Relaxed structures from a DFT study of these cases:
- Al on Ga's site with added F near the interface of amorphous Al2O3 on amorphous InGaZnO4
- Al on Ga's site near the interface of amorphous Al2O3 on amorphous InGaZnO4

They can include metastable forms and reference structures, such as a clean host or a free molecule. Learned potentials proposed many of the starting structures, and made any amorphous part.

A periodic cell (Al53FGa19In20O158Zn20, charge +1), relaxed in r2SCAN:
271
Lattice="11 0 0 0 11 0 0 0 25.6374" pbc="T T T"
O 7.583 9.485 0.233
O 0.29 9.919 0.247
Ga 8.31 3.749 0.315
In 2.584 3.95 0.501
Zn 6.952 0.256 0.689
Zn 3.559 0.544 0.686
O 5.722 7.186 0.678
Ga 5.703 5.298 1.085
O 8.981 5.324 1.102
In 3.59 7.513 1.087
O 1.402 7.722 1.144
In 9.42 9.093 1.058
O 5.854 3.232 1.183
In 10.961 6.144 1.175
O 3.849 5.385 1.334
O 9.092 2.662 1.618
Zn 10.998 2.893 1.648
O 3.356 9.817 1.609
O 3.095 2.204 1.656
O 0.421 0.969 1.752
Zn 1.477 9.646 1.847
O 0.941 4.471 2.191
O 5.843 0.299 2.371
O 9.643 7.543 2.541
O 8.803 10.605 2.474
Ga 5.804 2.131 2.588
O 6.399 5.545 2.885
Zn 8.454 5.809 2.955
Ga 10.377 0.306 3.098
O 4.306 7.694 3.101
Ga 2.841 2.027 3.449
Zn 8.863 2.876 3.515
O 0.407 9.728 3.504
In 4.282 9.88 3.503
O 1.048 6.713 3.72
O 7.157 2.123 3.852
O 4.595 2.698 3.906
Zn 4.973 4.706 3.975
Ga 1.337 4.871 3.985
Ga 10.733 7.983 3.975
In 7.38 10.929 4.133
O 2.923 0.369 4.186
O 9.367 4.554 4.261
Zn 2.869 7.123 4.267
In 6.045 7.322 4.298
O 1.634 3.008 4.383
O 10.111 1.473 4.498
O 6.038 9.384 4.469
O 3.202 5.194 4.597
O 7.932 6.889 5.025
Zn 1.607 10.187 5.036
O 2.962 8.832 5.131
Ga 5.705 2.428 5.51
O 8.765 10.077 5.49
O 6.151 4.25 5.574
Zn 0.123 2.958 5.676
O 10.647 8.13 5.777
O 6.559 0.89 5.938
O 0.846 4.914 5.917
In 8.318 4.989 5.976
O 5.057 6.819 6.135
In 2.784 4.072 6.419
In 9.769 0.559 6.497
O 4.132 2.361 6.617
In 8.665 8.249 6.599
Zn 0.286 6.546 6.738
O 0.837 10.764 6.731
In 3.873 8.287 6.94
O 9.702 2.652 7.034
Zn 2.718 0.934 7.078
O 1.488 2.546 7.202
Zn 5.675 5.373 7.33
O 4.127 10.391 7.293
O 9.41 6.294 7.403
O 1.738 7.695 7.599
In 6.346 10.813 7.659
O 7.428 4.438 7.803
O 7.018 8.802 7.779
Ga 0.805 9.308 7.893
O 8.422 0.413 8.142
O 4.008 4.534 8.093
In 8.053 2.539 8.531
Ga 4.394 2.671 8.573
O 10.101 9.044 8.591
O 6.057 1.851 8.668
In 0.216 3.051 8.812
Zn 8.544 5.51 9.037
O 3.298 1.135 9.108
O 4.169 8.323 9.067
O 5.891 6.12 9.207
Ga 3.863 10.222 9.192
O 1.935 9.748 9.373
O 10.922 1.101 9.502
Zn 2.2 7.605 9.561
In 6.295 8.162 9.647
O 9.404 3.798 9.664
O 5.689 10.364 9.78
O 1.672 3.862 10.048
In 9.332 10.927 9.997
Zn 1.616 0.527 10.096
Ga 4.564 5.245 10.146
Ga 9.966 7.897 10.099
O 8.287 7.084 10.185
O 0.448 6.888 10.334
O 4.487 3.382 10.366
Zn 6.087 1.16 10.601
O 8.028 1.492 10.586
O 3.156 6.41 10.727
Ga 2.883 2.967 11.239
O 9.756 9.357 11.273
In 1.189 5.317 11.584
O 2.15 1.362 11.709
In 9.119 2.84 11.749
O 5.429 5.786 11.831
Zn 7.455 6.353 11.926
Ga 4.221 7.516 11.905
O 5.947 8.279 11.942
O 3.396 9.308 11.978
O 5.167 1.31 12.265
O 10.909 3.668 12.265
O 8.222 4.679 12.376
O 2.856 4.237 12.546
O 10.081 1.085 12.749
Zn 4.728 10.507 12.82
Ga 0.896 1.258 13.05
Ga 9.727 8.905 13.07
O 8.232 7.794 13.208
O 0.502 8.209 13.337
Ga 2.106 9.166 13.284
Zn 4.349 5.108 13.391
O 3.51 7.011 13.489
Ga 5.92 2.227 13.634
O 7.79 2.318 13.623
O 0.562 5.606 13.592
Al 6.654 8.45 13.676
O 5.908 4.05 13.914
O 6.407 10.152 13.948
O 1.481 10.768 13.935
Al 7.818 4.183 14.03
Al 0.071 4 14.079
O 1.056 2.547 14.292
O 9.55 9.947 14.541
Al 0.647 6.954 14.634
In 9.192 1.05 14.75
F 4.198 10.944 14.728
O 9.447 3.821 14.832
O 2.834 8.955 15.002
O 7.538 5.635 15.055
O 5.81 7.652 15.133
Al 3.644 7.407 15.312
O 5.599 1.747 15.399
O 4.191 5.66 15.461
Al 5.963 10.973 15.497
O 10.228 7.236 15.604
O 1.981 6.652 15.686
Al 2.041 10.414 15.659
O 3.097 3.375 15.846
Al 5.906 5.761 15.844
Al 9.888 9 16.001
O 7.718 0.289 16.123
Al 1.412 2.503 16.064
O 0.671 4.244 16.067
Al 2.476 4.998 16.115
Al 8.658 6.536 16.128
O 2.218 0.991 16.328
O 10.531 1.868 16.386
Al 4.656 2.839 16.444
O 8.274 8.317 16.386
O 0.488 9.681 16.375
Al 9.838 3.559 16.65
O 5.804 4.177 16.814
O 5.518 9.776 16.752
Al 6.593 8.334 16.884
O 8.11 2.765 17.212
O 8.952 5.13 17.213
O 6.736 6.505 17.329
O 3.953 7.655 17.266
Al 7.34 4.261 17.641
O 2.76 10.135 17.622
Al 7.88 1.089 17.692
Al 4.225 9.291 17.843
O 4.319 1.952 17.918
O 2.521 5.196 17.881
Al 2.649 1.06 18.128
O 1.537 2.578 18.063
Al 0.999 9.577 18.075
Al 2.757 6.866 18.335
O 10.324 3.497 18.496
O 1.394 7.934 18.552
O 10.232 9.093 18.613
O 6.497 0.534 18.65
O 9.334 0.774 18.685
Al 10.895 1.773 18.652
Al 1.161 4.285 18.663
O 6.777 8.567 18.695
O 0.913 0.202 18.834
O 0.129 5.735 18.925
Al 7.22 6.845 19.114
Al 9.457 5.04 19.224
O 7.492 4.733 19.331
O 8.96 6.84 19.329
Al 10.716 7.443 19.274
Al 5.137 1.522 19.461
O 4.563 9.342 19.633
Al 9.484 10.303 19.66
Al 6.399 9.997 19.793
O 3.357 0.886 19.866
O 3.475 6.739 19.95
O 5.973 6.407 20.314
O 1.885 4.234 20.362
O 0.447 1.912 20.453
O 5.998 2.812 20.454
O 8.003 10.206 20.533
Al 0.99 0.195 20.72
Al 4.86 7.77 20.745
Al 6.176 4.639 20.773
O 5.574 0.362 20.884
O 2.09 9.76 20.859
Al 3.779 10.488 20.944
O 9.777 4.704 20.955
O 0.135 7.465 21.011
Al 2.967 5.47 21.055
O 10.457 10.375 21.091
Al 1.307 2.985 21.492
O 6.215 8.783 21.465
O 4.398 4.586 21.638
Al 6.603 1.667 21.819
Al 0.067 5.76 21.832
Al 1.695 8.186 21.791
O 3.629 8.229 22.021
Al 7.601 9.622 22.149
O 1.835 6.282 22.152
O 8.271 2.344 22.256
O 7.197 4.867 22.299
Al 8.869 4.185 22.398
O 1.018 0.479 22.537
O 2.714 2.456 22.503
O 0.456 3.978 22.65
O 3.884 10.93 22.765
Al 4.16 3.38 22.92
Al 10.62 10.25 22.879
O 6.998 0.109 23.023
O 9.074 9.079 22.999
O 5.624 2.406 23.135
O 9.8 5.943 23.101
Al 2.489 0.856 23.315
O 0.782 8.863 23.281
O 5.038 6.434 23.63
Al 4.163 7.907 23.649
Al 6.594 5.759 23.718
Al 9.29 7.465 23.775
Al 5.362 10.829 23.756
Al 8.705 1.714 23.876
O 10.011 0.534 24.193
O 9.321 3.541 24.21
O 7.593 7.165 24.208
Al 0.106 3.939 24.343
O 5.373 9.123 24.265
O 4.069 3.484 24.691
O 2.841 8.047 24.776
O 2.16 0.539 24.976
Al 5.723 2.651 25.027
Al 1.057 8.399 25.023
O 6.708 4.604 25.104
O 5.207 0.815 25.242
O 7.513 1.955 25.193
O 1.005 5.155 25.223
O 10.281 7.668 25.24
Al 6.572 8.22 25.216
O 0.595 2.582 25.357
Al 0.454 0.75 25.512

A periodic cell (Al53FGa19In20O158Zn20, charge +1), relaxed in r2SCAN:
271
Lattice="11 0 0 0 11 0 0 0 25.6374" pbc="T T T"
O 7.603 9.456 0.237
Ga 8.315 3.729 0.307
O 0.299 9.904 0.268
In 2.601 3.935 0.484
Zn 6.94 0.224 0.632
Zn 3.563 0.509 0.658
O 5.732 7.171 0.66
Ga 5.731 5.287 1.061
O 9.002 5.303 1.09
In 10.975 6.125 1.139
In 3.601 7.485 1.08
O 1.413 7.697 1.135
In 9.439 9.063 1.074
O 5.894 3.204 1.174
O 3.877 5.353 1.342
O 3.116 2.183 1.611
O 9.099 2.637 1.605
Zn 0.003 2.884 1.636
O 3.39 9.777 1.576
O 0.444 0.967 1.763
Zn 1.514 9.617 1.843
O 0.962 4.462 2.174
O 5.873 0.251 2.33
O 8.874 10.546 2.523
Ga 5.856 2.074 2.559
O 9.704 7.507 2.559
O 6.45 5.526 2.858
Zn 8.516 5.768 2.953
Ga 10.442 0.275 3.125
O 4.346 7.662 3.088
Ga 2.875 1.994 3.4
Zn 8.884 2.823 3.505
O 0.482 9.707 3.518
In 4.355 9.849 3.455
O 1.137 6.704 3.745
O 7.196 2.039 3.841
O 4.631 2.659 3.865
Zn 5.016 4.657 3.907
Ga 1.401 4.854 3.951
Ga 10.811 7.964 3.981
O 2.983 0.331 4.109
In 7.452 10.871 4.147
O 9.419 4.491 4.248
Zn 2.951 7.111 4.313
In 6.119 7.286 4.253
O 1.694 2.984 4.356
O 6.108 9.332 4.416
O 10.144 1.425 4.536
O 3.271 5.165 4.6
O 7.992 6.859 5.04
Zn 1.71 10.188 5.031
O 3.064 8.829 5.157
Ga 5.728 2.363 5.454
O 6.252 4.158 5.488
Zn 0.12 2.922 5.613
O 8.797 10.047 5.571
O 10.748 8.126 5.791
O 6.463 0.776 5.88
O 0.879 4.859 5.87
In 8.391 4.953 5.969
O 5.133 6.819 6.105
In 2.784 4.014 6.371
In 9.824 0.504 6.593
O 4.156 2.396 6.611
Zn 0.379 6.499 6.697
In 8.745 8.209 6.659
O 0.901 10.715 6.73
O 9.697 2.629 7.028
In 3.977 8.284 6.967
Zn 5.729 5.275 7.083
Zn 2.662 0.899 7.214
O 1.482 2.498 7.155
O 9.519 6.221 7.329
O 4.106 10.4 7.365
O 1.865 7.585 7.575
In 6.334 10.772 7.65
O 7.416 4.552 7.841
O 7.033 8.753 7.827
Ga 0.852 9.165 7.773
O 4.127 4.625 8.068
O 8.362 0.399 8.152
Ga 4.453 2.622 8.512
In 8.068 2.59 8.494
O 10.17 8.867 8.482
O 6.109 1.843 8.58
In 0.234 2.896 8.805
Zn 8.72 5.57 8.999
O 4.266 8.252 9.094
O 3.314 1.222 9.178
O 1.976 9.651 9.305
Ga 3.815 10.233 9.261
O 10.771 0.972 9.419
O 9.468 3.822 9.624
Zn 2.346 7.529 9.562
In 6.439 8.262 9.781
O 5.607 10.411 9.812
O 1.71 3.807 9.929
Ga 4.521 5.176 9.877
O 6.098 6.102 9.964
In 9.095 10.874 10.067
O 8.574 7.078 10.229
Ga 10.219 7.947 10.164
O 4.55 3.356 10.304
O 0.654 6.829 10.358
Zn 1.104 10.978 10.369
Zn 6.069 1.232 10.538
O 7.983 1.645 10.578
O 3.341 6.268 10.816
Ga 2.878 2.716 10.98
O 10.534 9.594 11.078
O 7.649 9.659 11.186
O 1.98 1.206 11.549
In 1.228 5.146 11.549
Zn 7.329 6.131 11.555
In 9.059 3.002 11.654
O 3.569 9.305 11.853
Ga 4.162 7.46 11.994
O 5.149 1.23 12.224
O 10.881 3.522 12.282
O 5.99 7.601 12.258
O 2.791 3.925 12.412
O 8.031 4.651 12.421
O 8.231 9.061 12.403
Zn 4.968 10.387 12.575
O 10.175 0.659 12.842
Ga 10.096 9.674 12.962
Ga 0.961 1.241 13.053
Ga 2.341 9.115 13.341
O 0.568 8.416 13.373
O 0.603 5.588 13.534
O 3.177 7.307 13.488
Ga 5.933 2.035 13.641
O 7.8 2.204 13.699
Al 6.79 8.339 13.733
O 5.772 3.836 13.849
Zn 3.884 4.297 13.86
O 1.681 10.78 13.924
F 8.179 7.311 13.995
Al 0.03 3.996 14.064
Al 7.681 4.07 14.06
O 6.189 10.009 14.05
O 0.936 2.485 14.327
Al 0.647 7.023 14.502
O 9.473 9.923 14.693
O 9.404 3.852 14.812
In 9.27 1.048 14.854
O 3.204 9.231 15.084
O 7.361 5.372 15.22
O 5.78 7.571 15.23
O 5.277 1.42 15.308
O 4.061 5.685 15.344
Al 3.634 7.492 15.322
O 10.26 7.196 15.546
Al 6.128 10.872 15.622
O 3.077 3.43 15.705
O 1.929 6.799 15.675
Al 2.03 10.419 15.697
Al 5.74 5.727 15.888
Al 8.661 6.48 15.866
O 0.658 4.272 16.002
Al 1.352 2.51 16.076
Al 2.359 5.093 16.097
Al 9.887 8.897 16.067
O 7.731 0.362 16.188
O 2.25 1.024 16.303
Al 4.571 2.726 16.413
O 8.244 8.18 16.442
O 0.527 9.627 16.356
O 10.501 1.907 16.454
Al 9.764 3.616 16.661
O 5.662 4.082 16.781
O 5.535 9.719 16.794
Al 6.55 8.19 16.936
O 8.046 2.855 17.195
O 8.944 5.213 17.171
O 3.912 7.643 17.28
O 6.55 6.366 17.436
Al 7.255 4.412 17.544
O 2.744 10.162 17.654
Al 7.849 1.193 17.756
O 2.472 5.212 17.849
Al 4.196 9.28 17.847
O 4.262 1.921 17.922
O 1.521 2.607 18.025
Al 0.987 9.575 18.08
Al 2.61 1.056 18.15
Al 2.719 6.868 18.363
O 10.302 3.531 18.477
O 6.46 0.548 18.639
Al 10.86 1.804 18.631
O 1.374 7.952 18.593
O 10.195 9.106 18.551
O 9.298 0.823 18.711
Al 1.128 4.308 18.683
O 6.733 8.504 18.721
O 0.877 0.222 18.797
O 0.111 5.757 18.927
Al 9.429 5.067 19.208
Al 7.197 6.79 19.162
O 7.47 4.74 19.299
Al 10.678 7.45 19.299
O 8.931 6.851 19.379
Al 5.102 1.518 19.474
O 4.535 9.337 19.63
Al 9.462 10.316 19.634
Al 6.37 9.971 19.788
O 3.312 0.891 19.891
O 3.471 6.717 19.951
O 0.443 1.927 20.419
O 1.891 4.226 20.352
O 5.961 6.386 20.378
O 5.992 2.795 20.451
O 7.983 10.194 20.502
Al 0.976 0.207 20.699
Al 4.849 7.756 20.749
Al 6.173 4.616 20.774
O 2.059 9.757 20.842
O 5.549 0.349 20.874
O 9.771 4.701 20.936
Al 3.75 10.469 20.945
O 0.099 7.492 21.025
Al 2.959 5.461 21.073
O 10.438 10.39 21.062
Al 1.301 2.98 21.484
O 6.197 8.786 21.457
O 4.39 4.564 21.639
Al 6.607 1.648 21.812
Al 0.052 5.78 21.805
Al 1.665 8.172 21.777
O 3.613 8.234 22.011
Al 7.599 9.609 22.127
O 8.28 2.324 22.245
O 1.822 6.272 22.152
O 7.202 4.836 22.297
Al 8.886 4.176 22.386
O 1 0.493 22.511
O 2.703 2.454 22.509
O 0.43 3.955 22.634
O 3.864 10.918 22.758
Al 4.16 3.361 22.916
Al 10.614 10.246 22.856
O 6.991 0.091 22.999
O 9.072 9.073 22.978
O 5.623 2.383 23.124
O 9.798 5.928 23.097
Al 2.47 0.847 23.303
O 0.784 8.878 23.281
O 5.042 6.431 23.613
Al 4.159 7.899 23.636
Al 6.598 5.749 23.699
Al 5.354 10.815 23.727
Al 9.295 7.459 23.757
Al 8.723 1.708 23.866
O 10.016 0.515 24.191
O 9.325 3.524 24.209
O 7.597 7.157 24.187
Al 0.112 3.918 24.33
O 5.376 9.114 24.255
O 4.088 3.474 24.685
O 2.844 8.031 24.77
O 2.151 0.513 24.961
Al 5.733 2.63 25.014
Al 1.064 8.397 25.014
O 6.718 4.597 25.093
O 5.207 0.797 25.218
O 7.518 1.931 25.173
O 1.025 5.13 25.203
O 10.287 7.66 25.227
Al 6.579 8.209 25.2
O 0.595 2.563 25.351
Al 0.454 0.731 25.517

A periodic cell (Al53FGa19In20O158Zn20, net moment 1 μB), relaxed in r2SCAN:
271
Lattice="11 0 0 0 11 0 0 0 25.6374" pbc="T T T"
O 7.603 9.45 0.239
Ga 8.315 3.707 0.318
O 0.299 9.891 0.257
In 2.593 3.917 0.496
Zn 6.939 0.213 0.673
Zn 3.577 0.503 0.679
O 5.74 7.155 0.673
Ga 5.719 5.267 1.085
O 8.998 5.284 1.086
In 3.607 7.48 1.082
O 1.416 7.685 1.132
In 9.437 9.06 1.081
O 5.884 3.19 1.189
In 10.973 6.11 1.152
O 3.864 5.352 1.322
O 3.111 2.17 1.632
O 9.088 2.619 1.624
Zn 10.992 2.86 1.647
O 3.38 9.771 1.591
O 0.425 0.941 1.762
Zn 1.505 9.607 1.84
O 0.947 4.436 2.171
O 5.842 0.252 2.34
O 9.677 7.488 2.542
O 8.839 10.534 2.536
Ga 5.84 2.072 2.587
O 6.428 5.51 2.876
Zn 8.482 5.751 2.946
Ga 10.412 0.267 3.13
O 4.347 7.659 3.089
Ga 2.88 1.985 3.426
Zn 8.881 2.806 3.533
O 0.44 9.678 3.49
In 4.341 9.842 3.476
O 1.11 6.676 3.704
O 7.182 2.031 3.862
O 4.628 2.643 3.898
Zn 5.021 4.652 3.987
Ga 1.361 4.828 3.958
Ga 10.783 7.926 3.967
O 2.968 0.322 4.146
O 9.371 4.499 4.249
In 7.457 10.885 4.216
O 1.656 2.955 4.344
Zn 2.932 7.075 4.285
In 6.093 7.287 4.286
O 6.098 9.349 4.444
O 10.111 1.407 4.54
O 3.229 5.134 4.569
O 7.966 6.855 5.047
Zn 1.661 10.14 4.99
O 3.018 8.796 5.126
Ga 5.734 2.365 5.52
Zn 0.123 2.866 5.632
O 6.189 4.177 5.554
O 8.794 10.058 5.631
O 10.699 8.077 5.763
O 0.843 4.84 5.867
O 6.597 0.844 5.997
In 8.331 4.936 5.974
O 5.065 6.767 6.084
In 2.781 3.996 6.358
O 4.126 2.304 6.584
In 9.815 0.493 6.691
Zn 0.311 6.466 6.714
In 8.717 8.192 6.66
O 0.895 10.712 6.681
In 3.926 8.235 6.946
O 9.705 2.61 7.044
Zn 2.725 0.843 7.05
O 1.494 2.488 7.156
Zn 5.699 5.345 7.304
O 4.181 10.321 7.311
O 9.451 6.214 7.388
O 1.795 7.585 7.551
In 6.397 10.756 7.731
O 7.45 4.405 7.804
O 7.025 8.726 7.834
Ga 0.825 9.19 7.753
O 3.986 4.483 8.06
O 8.431 0.38 8.325
O 10.127 8.896 8.418
In 8.047 2.53 8.538
Ga 4.346 2.595 8.532
O 6.035 1.851 8.625
In 0.224 3.03 8.754
O 3.269 1.067 9.049
Zn 8.561 5.485 9.031
O 4.161 8.251 9.089
O 5.872 6.061 9.199
Ga 3.854 10.149 9.214
O 10.927 1.033 9.315
O 1.902 9.678 9.268
Zn 2.144 7.616 9.552
O 9.452 3.794 9.669
In 6.3 8.059 9.692
O 5.654 10.376 9.822
Ga 4.426 5.185 9.92
Zn 1.592 0.452 10.009
O 1.638 3.882 9.998
Ga 9.995 7.943 10.013
O 8.364 7.043 10.222
In 9.366 0.149 10.322
O 4.412 3.318 10.333
O 0.429 6.881 10.341
Zn 6 1.274 10.536
O 7.928 1.661 10.626
O 3.031 6.319 10.67
Ga 2.794 2.972 11.21
O 9.83 9.361 11.219
O 2.12 1.329 11.608
In 1.107 5.274 11.587
In 9.159 2.917 11.727
O 3.343 9.344 11.737
O 4.882 5.72 11.761
Ga 4.122 7.511 11.834
O 5.836 8.409 11.847
Zn 8.172 6.425 12.115
O 5.195 1.148 12.25
O 0 3.522 12.3
Zn 5.055 10.237 12.338
O 10.081 0.898 12.403
O 8.246 4.61 12.477
O 2.678 4.124 12.624
Ga 0.861 1.191 12.919
Ga 9.87 9.098 13.069
F 6.407 6.481 13.209
O 8.371 8.003 13.235
Ga 2.304 9.098 13.286
Zn 4.261 4.799 13.438
O 0.556 8.277 13.386
O 3.298 7.367 13.451
Ga 5.952 2.013 13.638
O 0.357 5.605 13.567
O 7.823 2.171 13.679
Al 6.609 8.21 13.657
O 1.53 10.726 13.845
O 5.89 3.822 13.932
O 6.24 9.947 14.026
Al 0.057 3.932 14.096
Al 7.753 4.064 14.083
O 0.717 2.264 14.375
Al 0.607 6.956 14.592
O 9.617 10.069 14.602
In 9.348 1.159 14.815
O 9.421 3.669 14.89
O 3.115 9.216 15.082
O 7.553 5.496 15.172
O 5.352 1.398 15.313
O 4.147 5.673 15.3
Al 3.658 7.49 15.295
O 5.775 7.597 15.302
O 1.979 6.716 15.626
O 10.218 7.247 15.618
Al 1.938 10.423 15.594
Al 6.199 10.836 15.567
O 3.088 3.347 15.752
Al 5.854 5.722 15.803
O 0.717 4.222 15.927
Al 2.477 5.012 16.034
Al 9.858 9.001 16.027
Al 1.405 2.469 16.07
O 7.812 0.329 16.168
Al 8.675 6.505 16.151
O 2.261 0.961 16.291
Al 4.625 2.721 16.368
O 8.232 8.278 16.395
O 0.5 9.65 16.377
O 10.543 1.854 16.59
Al 9.786 3.532 16.724
O 5.745 4.097 16.739
O 5.548 9.752 16.796
Al 6.542 8.225 16.926
O 8.068 2.81 17.263
O 9 5.133 17.254
O 3.938 7.641 17.275
O 6.72 6.367 17.387
Al 7.277 4.353 17.609
O 2.757 10.154 17.727
Al 7.888 1.128 17.754
O 2.503 5.189 17.808
Al 4.208 9.285 17.84
O 4.324 1.914 17.896
O 1.576 2.576 18.035
Al 2.66 1.033 18.132
Al 1.016 9.57 18.088
Al 2.741 6.843 18.334
O 10.362 3.508 18.519
Al 10.895 1.762 18.609
O 1.394 7.927 18.561
O 10.226 9.088 18.592
O 6.498 0.512 18.653
Al 1.188 4.276 18.679
O 6.747 8.484 18.717
O 0.886 0.198 18.829
O 9.313 0.793 18.751
O 0.164 5.732 18.951
Al 9.484 5.038 19.224
Al 7.228 6.78 19.167
O 7.48 4.73 19.338
O 8.969 6.828 19.34
Al 10.723 7.435 19.295
Al 5.137 1.504 19.457
O 4.564 9.325 19.637
Al 9.489 10.292 19.663
Al 6.392 9.956 19.792
O 3.363 0.893 19.878
O 3.482 6.702 19.937
O 0.469 1.91 20.435
O 1.934 4.204 20.354
O 5.971 6.378 20.365
O 6.004 2.787 20.454
O 8.003 10.145 20.516
Al 0.981 0.194 20.718
Al 4.857 7.75 20.742
Al 6.181 4.609 20.789
O 5.58 0.339 20.881
O 2.084 9.755 20.858
Al 3.774 10.475 20.936
O 9.781 4.696 20.956
O 0.119 7.48 21.028
Al 2.978 5.455 21.073
O 10.449 10.375 21.097
Al 1.325 2.969 21.485
O 6.206 8.762 21.477
O 4.408 4.561 21.653
Al 6.613 1.64 21.814
Al 0.069 5.771 21.818
Al 1.682 8.162 21.784
O 3.623 8.2 22.014
Al 7.608 9.589 22.143
O 1.838 6.257 22.155
O 8.283 2.314 22.25
O 7.21 4.832 22.31
Al 8.89 4.163 22.398
O 1.015 0.47 22.537
O 2.721 2.434 22.512
O 0.456 3.948 22.639
O 3.884 10.904 22.76
Al 4.17 3.35 22.925
Al 10.625 10.23 22.88
O 7.009 0.08 23.012
O 9.079 9.054 22.999
O 5.635 2.376 23.132
O 9.813 5.918 23.109
Al 2.489 0.83 23.315
O 0.792 8.854 23.288
O 5.048 6.413 23.633
Al 4.169 7.883 23.64
Al 6.602 5.731 23.721
Al 5.369 10.801 23.738
Al 9.301 7.442 23.774
Al 8.718 1.688 23.87
O 10.017 0.504 24.199
O 9.332 3.509 24.208
O 7.604 7.137 24.205
Al 0.118 3.906 24.332
O 5.386 9.098 24.262
O 4.086 3.453 24.694
O 2.854 8.026 24.773
O 2.165 0.506 24.976
Al 5.736 2.62 25.027
Al 1.069 8.377 25.02
O 6.714 4.573 25.104
O 5.215 0.784 25.225
O 7.522 1.921 25.184
O 1.023 5.121 25.209
O 10.289 7.646 25.24
Al 6.584 8.194 25.213
O 0.599 2.551 25.356
Al 0.461 0.719 25.519
